Relaxed point defects in NaBSi3O8 (P-1)

Each is one defect in a periodic cell, named by the atoms that it adds and removes. Nearby atoms may have rearranged, and its site needn't be the most stable one. Unless it was free, the lattice is the bulk crystal's, which may come from another functional.

B in place of one O atom (B9Na8O63Si24, charge +3), loosely relaxed in r2SCAN+rVV10:
104
Lattice="8.6643 2.7582 -6.0788 1.8323 -9.2312 6.0996 0.0107 -10.1094 -6.0291" pbc="T T T"
O 7.919 -6.338 -9.865
O 5.466 -9.308 -8.776
O 8.224 -10.945 -8.392
Si 7.907 -6.234 -8.259
O 7.602 -4.766 -7.697
O 6.886 -7.34 -7.611
Si 5.653 -8.341 -7.475
O 9.983 -13.69 -7.413
B 9.286 -10.559 -7.413
O 9.386 -9.108 -7.35
B 6.317 -4.186 -7.398
O 4.236 -7.58 -7.32
O 8.509 -1.035 -7.35
Na 6.726 -11.77 -6.936
O 5.982 -9.255 -6.158
O 1.54 -10.992 -6.062
O 8.739 -10.966 -6.079
O 9.155 -15.679 -6.047
O 5.853 -4.584 -6.048
Na 0.883 -8.754 -5.393
Na 8.405 -8.693 -5.338
O 5.29 -11.275 -5.153
Na 5.336 -2.576 -5.189
B 5.69 -9.993 -5.056
O 3.179 -12.757 -4.772
Si 1.779 -11.901 -4.769
O 4.834 -6.515 -4.772
O 7.546 -6.329 -4.792
Si 6.127 -5.521 -4.797
O 6.889 1.823 -4.802
B 8.72 -16.027 -4.699
Si 9.083 -11.786 -4.744
O 7.95 -12.919 -4.573
O 2.431 -4.771 -4.457
O 6.64 -0.759 -4.486
O 8.451 -2.62 -4.382
O 7.409 -15.537 -4.344
O 5.498 -13.775 -4.337
Si 5.952 0.691 -4.26
Si 4.638 -12.418 -4.167
O 2.308 -7.308 -4.237
Si 9 -5.89 -4.14
Si 1.423 -5.902 -3.995
Si 8.201 -1.096 -3.952
O 3.497 -2.714 -3.864
Si 7.05 -14.054 -3.834
O 5.974 -9.472 -3.792
Si 3.855 -7.253 -3.699
O 1.869 -10.882 -3.509
O 8.958 -10.706 -3.504
O 6.048 -4.647 -3.439
B 5.252 -8.549 -3.142
O 4.624 -11.976 -2.639
O 8.783 -5.708 -2.549
O 1.069 -5.77 -2.424
O 7.096 -13.866 -2.233
O 3.706 -6.53 -2.23
Si 3.517 -2.591 -2.243
Si 2.249 -15.389 -2.118
Si 4.632 -17.112 -1.938
Si 1.609 -10.713 -1.92
Si 8.9 -10.666 -1.88
O 5.757 -8.041 -1.913
Si 5.956 -4.334 -1.87
O 3.805 -15.73 -1.687
O 1.91 -13.89 -1.659
O 0.771 -9.332 -1.678
O 5.011 -3.031 -1.692
O 3.289 -1.091 -1.708
O 2.475 -3.634 -1.566
O 8.042 -9.309 -1.365
B 2.007 -0.507 -1.388
O 3.899 -18.366 -1.299
Si 8.817 -4.677 -1.294
Si 1.246 -4.623 -1.277
O 7.386 -3.889 -1.266
O 8.211 -11.941 -1.24
Si 4.409 -11.38 -1.161
O 3.052 -10.489 -1.187
B 4.598 -6.629 -1.177
Si 6.53 -9.101 -0.921
Na 1.814 -7.529 -0.893
O 5.46 -5.58 -0.943
O 5.685 -10.413 -0.845
Na 9.851 -7.834 -0.742
Na 5.472 -14.495 -0.578
O 4.562 -12.476 -0.03
O 4.139 -7.341 -0.048
O 1.597 -5.422 0.062
O 6.38 -8.546 0.725
Na 3.746 -4.942 0.849
Si 4.715 -8.119 1.237
O 1.018 -7.391 1.236
O 1.876 -15.263 1.285
B 4.244 -12.569 1.408
B 1.09 -5.922 1.362
O 0.543 -2.829 1.377
O 3.898 -9.447 1.478
O 2.967 -11.934 1.71
O 1.261 -9.967 1.659
Si 2.755 -10.414 2.179
O 2.14 -5.543 2.326
O 4.872 -7.145 2.478
O 2.788 -10.173 3.768

B in place of one O atom (B9Na8O63Si24, charge +5), loosely relaxed in r2SCAN+rVV10:
104
Lattice="8.6643 2.7582 -6.0788 1.8323 -9.2312 6.0996 0.0107 -10.1094 -6.0291" pbc="T T T"
O 7.759 -6.526 -9.737
O 5.703 -9.337 -8.686
O 8.285 -11.194 -8.395
Si 7.828 -6.242 -8.16
O 7.627 -4.713 -7.677
Si 5.615 -8.316 -7.472
B 6.322 -4.156 -7.452
O 9.831 -13.631 -7.356
B 9.241 -10.627 -7.434
O 9.206 -9.169 -7.413
O 4.138 -7.659 -7.353
O 6.776 -7.216 -7.347
O 8.442 -1.026 -7.23
Na 6.694 -11.663 -6.923
O 5.887 -9.308 -6.174
O 8.665 -10.979 -6.086
O 5.8 -4.5 -6.052
O 9.214 -15.709 -5.966
Na 8.094 -8.705 -5.456
B 5.046 -10.004 -5.355
Na 5.392 -2.364 -5.354
Na 0.873 -8.97 -5.076
O 5.379 -11.254 -4.988
O 6.731 1.714 -4.903
Si 9.145 -11.806 -4.82
O 4.836 -6.556 -4.818
O 7.552 -6.224 -4.753
Si 6.184 -5.393 -4.813
B 8.631 -16.171 -4.696
O 3.223 -12.746 -4.674
Si 1.758 -12.006 -4.695
O 4.005 -9.299 -4.739
O 2.813 -5.157 -4.589
O 8.193 -13.061 -4.548
O 8.417 -2.807 -4.461
O 6.715 -0.857 -4.452
O 7.318 -15.612 -4.425
O 5.582 -13.745 -4.342
O 9.812 -7.417 -4.345
B 3.571 -6.159 -4.15
Si 5.909 0.538 -4.23
Si 4.686 -12.432 -4.087
Si 9.043 -5.941 -4.102
Si 4.631 -8.054 -3.962
Si 8.226 -1.276 -3.958
Si 7.126 -14.112 -3.885
O 3.605 -2.548 -3.675
O 1.754 -10.92 -3.492
O 9.216 -10.757 -3.539
O 6.05 -8.423 -3.352
O 5.819 -4.703 -3.399
O 3.393 -7.187 -3.24
O 1.237 -5.311 -2.563
O 4.69 -12.087 -2.506
O 8.894 -5.765 -2.511
O 7.161 -13.941 -2.278
Si 2.163 -15.405 -2.082
Si 3.557 -2.447 -2.002
Si 1.473 -10.777 -1.909
Si 8.914 -10.665 -1.938
Si 4.482 -17.226 -1.846
Si 6.515 -8.777 -1.811
Si 5.835 -4.356 -1.812
O 3.716 -15.797 -1.667
O 8.017 -9.3 -1.747
O 1.925 -13.879 -1.602
O 0.705 -9.364 -1.619
O 5.047 -2.95 -1.602
O 3.32 -0.938 -1.521
O 8.121 -11.915 -1.365
O 2.464 -3.441 -1.36
Si 4.432 -11.11 -1.254
O 5.421 -9.839 -1.306
O 2.913 -10.619 -1.151
Si 8.809 -4.755 -1.229
O 7.291 -4.14 -1.202
B 1.951 -0.501 -1.214
O 3.708 -18.393 -1.064
O 6.426 -7.333 -1.092
Si 1.248 -4.492 -1.137
Na 5.322 -14.248 -1.023
Na 2 -7.59 -0.95
O 4.956 -5.474 -0.994
Na 9.723 -7.839 -0.733
B 5.275 -6.756 -0.646
O 1.607 -5.523 0.023
O 1.439 -1.032 0.025
O 4.892 -11.964 0.09
O 4.355 -7.472 0.094
Na 3.74 -5.034 0.974
O 2.101 -14.871 1.105
O 6.272 -9.002 1.21
O 1.165 -7.522 1.242
B 4.573 -11.925 1.408
O 3.771 -9.763 1.382
Si 4.761 -8.451 1.362
B 1.099 -6.036 1.354
O 0.636 -3.042 1.417
O 3.165 -12.246 1.811
Si 3.086 -14.031 2.035
Si 2.634 -10.513 2.266
O 2.053 -5.549 2.356
O 4.573 -7.496 2.621
O 2.832 -10.296 3.809

B in place of one O atom (B9Na8O63Si24, charge -1), loosely relaxed in r2SCAN+rVV10:
104
Lattice="8.6643 2.7582 -6.0788 1.8323 -9.2312 6.0996 0.0107 -10.1094 -6.0291" pbc="T T T"
O 7.709 -6.357 -9.802
O 5.717 -9.418 -8.583
O 8.352 -11.036 -8.383
Si 7.766 -6.188 -8.201
O 7.511 -4.695 -7.656
O 6.722 -7.207 -7.504
O 9.873 -13.667 -7.449
B 9.352 -10.626 -7.358
B 6.172 -4.195 -7.388
Si 5.698 -8.425 -7.298
O 8.498 -1.288 -7.281
O 9.378 -9.165 -7.229
O 4.183 -7.841 -7.154
Na 6.676 -11.571 -6.865
O 8.829 -11.098 -6.06
O 6.221 -9.287 -6.061
O 5.624 -4.65 -6.076
O 9.048 -15.664 -6.011
Na 8.398 -8.891 -5.196
Na 0.771 -8.733 -5.224
Na 5.201 -2.425 -5.195
O 3.277 -12.49 -4.837
Si 1.775 -11.89 -4.765
O 7.522 -6.121 -4.842
Si 6 -5.533 -4.786
O 2.428 -4.612 -4.831
O 6.685 1.803 -4.786
B 8.515 -16.056 -4.672
Si 9.162 -11.942 -4.742
O 6.086 -11.231 -4.713
B 5.807 -9.771 -4.724
O 8.131 -13.152 -4.607
O 4.961 -6.736 -4.6
O 7.199 -15.538 -4.394
O 9.789 -7.253 -4.378
O 2.403 -7.225 -4.401
O 8.547 -2.7 -4.392
O 6.767 -0.798 -4.432
O 5.441 -13.548 -4.347
B 4.211 -9.692 -4.17
Si 4.691 -11.919 -4.096
Si 8.953 -5.864 -4.135
Si 1.621 -5.817 -4.148
Si 5.902 0.569 -4.15
Si 6.928 -14.005 -3.907
Si 8.3 -1.171 -3.948
Si 3.886 -7.758 -3.848
O 6.701 -9.086 -3.712
O 3.403 -2.694 -3.711
O 1.506 -10.962 -3.468
O 9.075 -10.929 -3.467
O 5.933 -4.49 -3.528
O 8.765 -5.696 -2.54
O 1.433 -5.641 -2.55
O 4.537 -12.171 -2.44
O 7.04 -13.874 -2.293
O 3.958 -7.375 -2.257
Si 2.265 -15.428 -2.096
Si 6.608 -8.92 -2.115
Si 3.447 -2.492 -2.115
Si 8.88 -10.767 -1.867
Si 1.464 -10.721 -1.885
Si 5.791 -4.274 -1.933
Si 4.6 -17.203 -1.832
O 4.986 -2.867 -1.678
O 3.796 -15.793 -1.599
O 2 -13.917 -1.609
O 8.098 -9.355 -1.556
O 0.631 -9.331 -1.632
O 6.304 -7.424 -1.602
O 3.168 -0.982 -1.628
O 5.489 -9.904 -1.477
O 2.418 -3.498 -1.368
Si 4.406 -11.078 -1.258
B 4.969 -6.919 -1.288
Si 1.327 -4.679 -1.254
Si 8.713 -4.677 -1.278
O 7.252 -3.959 -1.284
B 1.837 -0.478 -1.326
O 3.662 -18.352 -1.232
O 8.03 -11.946 -1.197
O 2.913 -10.415 -1.214
O 4.984 -5.444 -1.215
Na 5.183 -14.025 -0.929
Na 2.25 -7.814 -0.753
Na 9.62 -7.789 -0.729
O 4.477 -7.354 0.041
O 1.699 -5.563 0.028
O 1.34 -0.876 0.002
O 4.785 -11.867 0.091
Na 3.894 -4.869 0.812
O 6.297 -8.962 1.248
O 2.003 -15.318 1.28
Si 4.841 -8.229 1.324
O 1.159 -7.452 1.293
O 0.692 -2.995 1.338
B 4.255 -12.372 1.372
B 1.197 -5.987 1.356
O 3.687 -9.343 1.494
O 2.922 -11.876 1.678
Si 2.652 -10.375 2.191
O 2.22 -5.536 2.334
O 4.849 -7.251 2.614
O 2.672 -10.216 3.796

B in place of one O atom (B9Na8O63Si24, charge -3), loosely relaxed in r2SCAN+rVV10:
104
Lattice="8.6643 2.7582 -6.0788 1.8323 -9.2312 6.0996 0.0107 -10.1094 -6.0291" pbc="T T T"
O 7.681 -6.494 -9.747
O 5.772 -9.388 -8.59
O 8.291 -11.084 -8.371
Si 7.756 -6.242 -8.162
O 7.484 -4.728 -7.694
O 9.832 -13.613 -7.485
B 9.275 -10.593 -7.367
O 9.315 -9.116 -7.358
O 6.762 -7.257 -7.391
B 6.184 -4.179 -7.36
Si 5.612 -8.411 -7.289
O 8.546 -1.288 -7.289
O 4.178 -7.749 -7.202
Na 6.544 -11.464 -6.894
Si 2.577 -7.772 -6.75
O 8.669 -10.94 -6.051
O 5.641 -4.654 -6.065
O 9.082 -15.647 -6
O 6.072 -9.325 -6.042
Na 8.234 -8.605 -5.388
Na 5.091 -2.247 -5.282
Na 0.696 -9.111 -5.055
O 3.285 -12.459 -4.88
B 2.4 -7.458 -4.913
O 7.691 -5.921 -4.923
Si 1.776 -11.886 -4.788
Si 9.104 -11.796 -4.757
Si 6.117 -5.52 -4.789
B 8.525 -16.106 -4.684
O 5.732 -11.219 -4.711
B 5.721 -9.733 -4.653
O 2.459 -4.545 -4.689
O 8.072 -13.046 -4.622
O 5.336 -6.882 -4.603
O 8.57 -2.684 -4.451
O 7.259 -15.523 -4.396
O 5.47 -13.715 -4.36
O 9.83 -7.197 -4.395
O 6.766 -0.799 -4.438
Si 1.63 -5.91 -4.266
O 4.475 -9.303 -4.167
Si 5.863 0.561 -4.165
Si 4.706 -12.293 -4.119
Si 9.084 -5.769 -4.131
Si 3.981 -7.724 -4.011
Si 7.01 -14.028 -3.882
Si 8.282 -1.183 -3.94
O 6.812 -9.253 -3.756
O 3.404 -2.552 -3.757
O 1.675 -10.884 -3.516
O 5.955 -4.516 -3.51
O 8.979 -10.896 -3.421
O 1.396 -5.73 -2.587
O 4.413 -12.136 -2.537
O 8.806 -5.676 -2.536
O 4.013 -7.314 -2.415
O 7.015 -13.787 -2.284
Si 6.647 -8.988 -2.169
Si 3.455 -2.467 -2.153
Si 2.274 -15.372 -2.067
Si 1.5 -10.689 -1.927
Si 5.791 -4.316 -1.914
Si 8.914 -10.759 -1.829
O 6.339 -7.479 -1.728
O 4.983 -2.902 -1.692
O 3.754 -15.727 -1.554
O 1.922 -13.871 -1.557
O 0.644 -9.325 -1.632
O 3.212 -0.988 -1.577
O 5.588 -10.025 -1.507
O 8.126 -9.355 -1.521
O 2.425 -3.516 -1.487
B 4.983 -7.002 -1.395
B 1.879 -0.419 -1.357
O 3.679 -18.344 -1.265
Si 4.414 -11.094 -1.287
Si 1.369 -4.721 -1.338
Si 8.734 -4.656 -1.269
O 7.249 -3.986 -1.258
O 2.941 -10.398 -1.245
O 5.044 -5.507 -1.173
O 8.095 -11.944 -1.13
Na 2.26 -7.69 -0.986
Na 9.622 -7.74 -0.836
Na 5.255 -14.202 -0.694
O 4.468 -7.586 -0.176
O 4.757 -11.942 0.022
O 1.761 -5.516 0.007
O 1.319 -0.944 -0.041
Na 4.157 -5.419 1.044
O 1.942 -15 1.192
O 6.309 -9.052 1.203
O 8.476 -7.457 1.229
Si 4.867 -8.186 1.287
B 4.234 -12.366 1.383
O 3.739 -9.362 1.443
O 1.334 -7.366 1.359
B 1.274 -5.899 1.353
O 0.684 -2.947 1.437
O 2.906 -11.844 1.635
Si 2.704 -10.337 2.157
O 4.937 -7.06 2.342
O 2.205 -5.339 2.344
O 2.724 -10.197 3.762

B in place of one O atom (B9Na8O63Si24, charge +2, atomic moments summing to 0.8 μB), loosely relaxed in r2SCAN+rVV10:
104
Lattice="8.6643 2.7582 -6.0788 1.8323 -9.2312 6.0996 0.0107 -10.1094 -6.0291" pbc="T T T"
O 7.813 -6.451 -9.78
O 5.666 -9.257 -8.744
O 8.319 -11.045 -8.396
Si 7.844 -6.191 -8.193
O 7.563 -4.681 -7.719
Si 5.659 -8.303 -7.48
O 9.858 -13.607 -7.4
B 9.318 -10.598 -7.397
O 6.805 -7.2 -7.419
B 6.253 -4.155 -7.392
O 9.316 -9.135 -7.305
O 8.516 -1.207 -7.34
O 4.182 -7.69 -7.235
Na 6.788 -11.763 -6.973
O 6.015 -9.415 -6.298
O 8.785 -11.064 -6.075
O 9.143 -15.613 -5.981
O 5.81 -4.515 -6.023
B 5.311 -10.079 -5.366
Na 0.819 -8.783 -5.27
Na 5.144 -2.348 -5.309
O 5.302 -11.4 -5.214
Na 8.422 -8.849 -5.212
O 6.801 1.774 -4.906
O 7.568 -6.207 -4.785
Si 6.139 -5.444 -4.775
B 8.643 -16.101 -4.69
O 3.137 -12.748 -4.714
Si 1.717 -11.931 -4.743
Si 9.115 -11.888 -4.742
O 4.941 -6.566 -4.745
O 2.418 -4.711 -4.684
O 7.961 -13 -4.541
O 8.488 -2.693 -4.41
O 6.681 -0.821 -4.443
O 7.329 -15.595 -4.336
O 5.455 -13.805 -4.254
O 2.385 -7.275 -4.341
O 9.839 -7.267 -4.346
Si 5.915 0.613 -4.276
Si 4.601 -12.447 -4.138
Si 1.517 -5.869 -4.064
Si 9.016 -5.876 -4.098
B 5.106 -9.036 -4.023
Si 8.216 -1.176 -3.957
Si 7.019 -14.11 -3.81
Si 3.916 -7.383 -3.807
O 3.426 -2.688 -3.805
O 1.747 -10.909 -3.479
O 9.02 -10.787 -3.532
O 6.246 -9.075 -3.381
O 5.999 -4.577 -3.432
O 4.634 -11.827 -2.67
O 1.346 -5.749 -2.468
O 8.807 -5.686 -2.507
O 7.054 -13.926 -2.208
O 3.962 -7.165 -2.235
Si 3.483 -2.51 -2.197
Si 2.231 -15.384 -2.077
Si 4.565 -17.163 -1.867
Si 1.507 -10.72 -1.888
Si 8.904 -10.708 -1.911
Si 5.824 -4.277 -1.865
Si 6.538 -8.905 -1.722
O 5.017 -2.871 -1.728
O 3.249 -1.005 -1.655
O 3.764 -15.764 -1.595
O 1.979 -13.861 -1.612
O 0.706 -9.316 -1.63
O 8.088 -9.309 -1.555
O 2.453 -3.539 -1.479
O 6.263 -7.374 -1.408
O 8.062 -11.914 -1.305
Si 1.323 -4.662 -1.253
Si 8.753 -4.663 -1.252
B 1.926 -0.501 -1.343
O 3.747 -18.368 -1.219
Si 4.417 -11.144 -1.205
O 2.95 -10.463 -1.187
O 7.275 -3.97 -1.206
O 5.521 -9.962 -1.094
B 4.941 -6.813 -1.143
O 5.002 -5.379 -1.052
Na 9.736 -7.792 -0.785
Na 2.125 -7.693 -0.776
Na 5.4 -14.376 -0.615
O 4.718 -12.175 -0.027
O 1.461 -0.906 0.004
O 4.331 -7.339 0.061
O 1.67 -5.492 0.066
Na 3.853 -5.162 0.917
O 6.305 -8.823 1.121
O 1.915 -15.356 1.337
Si 4.803 -8.224 1.317
O 1.135 -7.431 1.29
B 4.243 -12.47 1.365
B 1.148 -5.96 1.372
O 0.535 -2.904 1.355
O 3.755 -9.42 1.482
O 2.932 -11.927 1.653
Si 2.703 -10.423 2.193
O 2.151 -5.513 2.365
O 4.791 -7.214 2.58
O 2.758 -10.241 3.794

B in place of one O atom (B9Na8O63Si24, charge +4, atomic moments summing to 0.5 μB), loosely relaxed in r2SCAN+rVV10:
104
Lattice="8.6643 2.7582 -6.0788 1.8323 -9.2312 6.0996 0.0107 -10.1094 -6.0291" pbc="T T T"
O 7.795 -6.481 -9.728
O 5.681 -9.339 -8.686
O 8.29 -11.129 -8.417
Si 7.841 -6.255 -8.139
O 7.628 -4.738 -7.62
O 9.816 -13.622 -7.384
B 9.239 -10.621 -7.412
Si 5.609 -8.342 -7.44
O 6.786 -7.252 -7.367
B 6.312 -4.199 -7.405
O 9.232 -9.166 -7.331
O 4.142 -7.654 -7.331
O 8.439 -1.069 -7.249
Na 6.638 -11.548 -6.987
O 5.901 -9.36 -6.187
O 8.627 -11.011 -6.097
O 9.254 -15.702 -5.958
O 5.749 -4.613 -6.047
Na 8.029 -8.705 -5.363
B 5.127 -10 -5.255
Na 5.484 -2.484 -5.222
Na 1.009 -8.859 -5.004
O 5.513 -11.263 -4.906
O 6.798 1.725 -4.862
Si 9.096 -11.809 -4.807
Si 6.122 -5.453 -4.754
O 2.792 -5.116 -4.773
B 8.679 -16.158 -4.681
O 3.27 -12.682 -4.685
Si 1.791 -11.971 -4.695
O 4.048 -9.383 -4.678
O 7.53 -6.24 -4.725
O 8.19 -13.101 -4.562
O 4.805 -6.556 -4.582
O 8.432 -2.763 -4.476
O 6.735 -0.828 -4.468
O 7.347 -15.633 -4.417
B 3.402 -6.277 -4.396
O 5.576 -13.777 -4.315
O 9.83 -7.389 -4.347
Si 5.921 0.563 -4.23
Si 4.733 -12.421 -4.063
Si 9.019 -5.935 -4.099
Si 8.25 -1.232 -3.977
Si 7.132 -14.136 -3.88
O 2.856 -7.346 -3.781
Si 4.434 -8.161 -3.652
O 3.603 -2.57 -3.645
O 9.093 -10.789 -3.516
O 6.12 -8.537 -3.486
O 1.738 -10.944 -3.448
O 5.931 -4.549 -3.425
O 1.312 -5.24 -2.619
O 4.687 -12.128 -2.468
O 8.897 -5.754 -2.505
O 7.178 -13.95 -2.278
Si 2.163 -15.404 -2.096
Si 3.555 -2.437 -1.978
Si 4.497 -17.204 -1.854
Si 1.492 -10.784 -1.862
Si 8.87 -10.689 -1.903
Si 6.517 -8.788 -1.923
Si 5.845 -4.334 -1.824
O 3.718 -15.781 -1.675
O 8.021 -9.303 -1.693
O 1.916 -13.884 -1.601
O 0.713 -9.377 -1.582
O 5.044 -2.938 -1.559
O 3.313 -0.919 -1.535
O 8.126 -11.952 -1.277
O 5.467 -9.856 -1.32
O 2.46 -3.404 -1.297
Si 4.468 -11.1 -1.242
O 6.417 -7.342 -1.183
Si 8.81 -4.757 -1.215
Si 1.263 -4.486 -1.162
O 7.283 -4.166 -1.151
B 1.95 -0.477 -1.218
O 3.692 -18.372 -1.109
Na 5.308 -14.19 -1.056
O 2.941 -10.624 -1.127
O 4.932 -5.491 -1.095
Na 1.998 -7.596 -0.979
B 5.253 -6.784 -0.752
Na 9.738 -7.852 -0.719
O 1.608 -5.537 -0.009
O 1.46 -0.972 0.045
O 4.935 -11.925 0.113
O 4.364 -7.458 0.071
Na 3.754 -5.036 0.933
O 2.05 -14.838 1.112
O 6.294 -8.952 1.194
O 1.13 -7.51 1.236
Si 4.785 -8.41 1.35
B 1.096 -6.027 1.335
B 4.584 -11.902 1.418
O 3.801 -9.729 1.419
O 0.678 -3.027 1.384
O 3.164 -12.211 1.788
Si 3.119 -14.02 1.957
Si 2.647 -10.495 2.271
O 2.065 -5.543 2.336
O 4.611 -7.434 2.601
O 2.822 -10.307 3.824

B in place of one O atom (B9Na8O63Si24, charge -2, atomic moments summing to 0.4 μB), loosely relaxed in r2SCAN+rVV10:
104
Lattice="8.6643 2.7582 -6.0788 1.8323 -9.2312 6.0996 0.0107 -10.1094 -6.0291" pbc="T T T"
O 7.709 -6.432 -9.761
O 5.771 -9.388 -8.577
O 8.3 -11.103 -8.364
Si 7.776 -6.216 -8.166
O 7.494 -4.712 -7.681
O 9.859 -13.64 -7.492
B 9.28 -10.593 -7.373
O 9.316 -9.113 -7.385
O 6.799 -7.258 -7.405
B 6.186 -4.173 -7.364
Si 5.642 -8.395 -7.294
O 8.544 -1.3 -7.288
O 4.215 -7.689 -7.218
Na 6.543 -11.459 -6.894
Si 2.612 -7.766 -6.871
O 5.639 -4.639 -6.067
O 9.085 -15.645 -6
O 8.69 -10.929 -6.046
O 6.049 -9.305 -6.03
Na 8.243 -8.632 -5.377
Na 5.09 -2.232 -5.29
Na 0.692 -9.054 -5.14
B 2.475 -7.396 -4.963
O 3.276 -12.46 -4.869
O 7.683 -5.939 -4.919
Si 1.77 -11.881 -4.782
Si 9.072 -11.811 -4.758
Si 6.126 -5.49 -4.79
O 2.419 -4.577 -4.755
O 6.686 1.784 -4.833
B 8.543 -16.094 -4.679
O 5.705 -11.216 -4.716
O 8.019 -13.031 -4.632
B 5.706 -9.74 -4.649
O 5.304 -6.837 -4.604
O 8.567 -2.685 -4.458
O 7.262 -15.536 -4.39
O 9.83 -7.207 -4.405
O 6.766 -0.8 -4.43
O 5.451 -13.73 -4.347
Si 1.568 -5.876 -4.259
O 4.449 -9.299 -4.156
Si 5.885 0.569 -4.153
Si 4.698 -12.302 -4.113
Si 9.077 -5.785 -4.124
Si 4.047 -7.719 -3.965
Si 6.995 -14.041 -3.881
Si 8.282 -1.188 -3.936
O 6.786 -9.257 -3.751
O 3.412 -2.616 -3.763
O 1.683 -10.833 -3.538
O 5.966 -4.504 -3.507
O 9.009 -10.892 -3.433
O 1.374 -5.739 -2.604
O 4.421 -12.141 -2.526
O 8.795 -5.696 -2.531
O 3.988 -7.33 -2.381
O 7.024 -13.81 -2.285
Si 6.646 -8.991 -2.16
Si 3.456 -2.497 -2.158
Si 2.267 -15.369 -2.082
Si 1.5 -10.679 -1.94
Si 5.799 -4.31 -1.911
Si 8.914 -10.758 -1.837
O 0.67 -9.297 -1.654
O 6.329 -7.48 -1.734
O 4.984 -2.903 -1.684
O 3.764 -15.702 -1.571
O 3.195 -1.011 -1.6
O 1.931 -13.877 -1.545
O 5.583 -10.016 -1.492
O 8.129 -9.351 -1.53
O 2.426 -3.547 -1.495
B 4.99 -6.992 -1.366
B 1.874 -0.452 -1.357
Si 4.412 -11.088 -1.284
Si 1.361 -4.739 -1.332
Si 8.734 -4.663 -1.276
O 7.256 -3.982 -1.254
O 3.691 -18.356 -1.22
O 8.075 -11.939 -1.156
O 2.94 -10.394 -1.25
O 5.044 -5.506 -1.181
Na 5.245 -14.115 -0.794
Na 2.299 -7.756 -0.839
Na 9.613 -7.747 -0.823
O 4.492 -7.555 -0.134
O 4.751 -11.939 0.025
O 1.754 -5.552 -0.003
O 1.317 -0.947 -0.045
Na 4.154 -5.43 1.057
O 1.888 -15.136 1.211
O 6.32 -9.017 1.225
Si 4.863 -8.193 1.321
B 4.235 -12.373 1.368
O 3.747 -9.387 1.429
O 1.33 -7.376 1.381
B 1.264 -5.909 1.35
O 0.681 -2.936 1.46
O 2.911 -11.86 1.649
Si 2.701 -10.346 2.155
O 2.199 -5.333 2.333
O 4.867 -7.095 2.41
O 2.713 -10.182 3.759
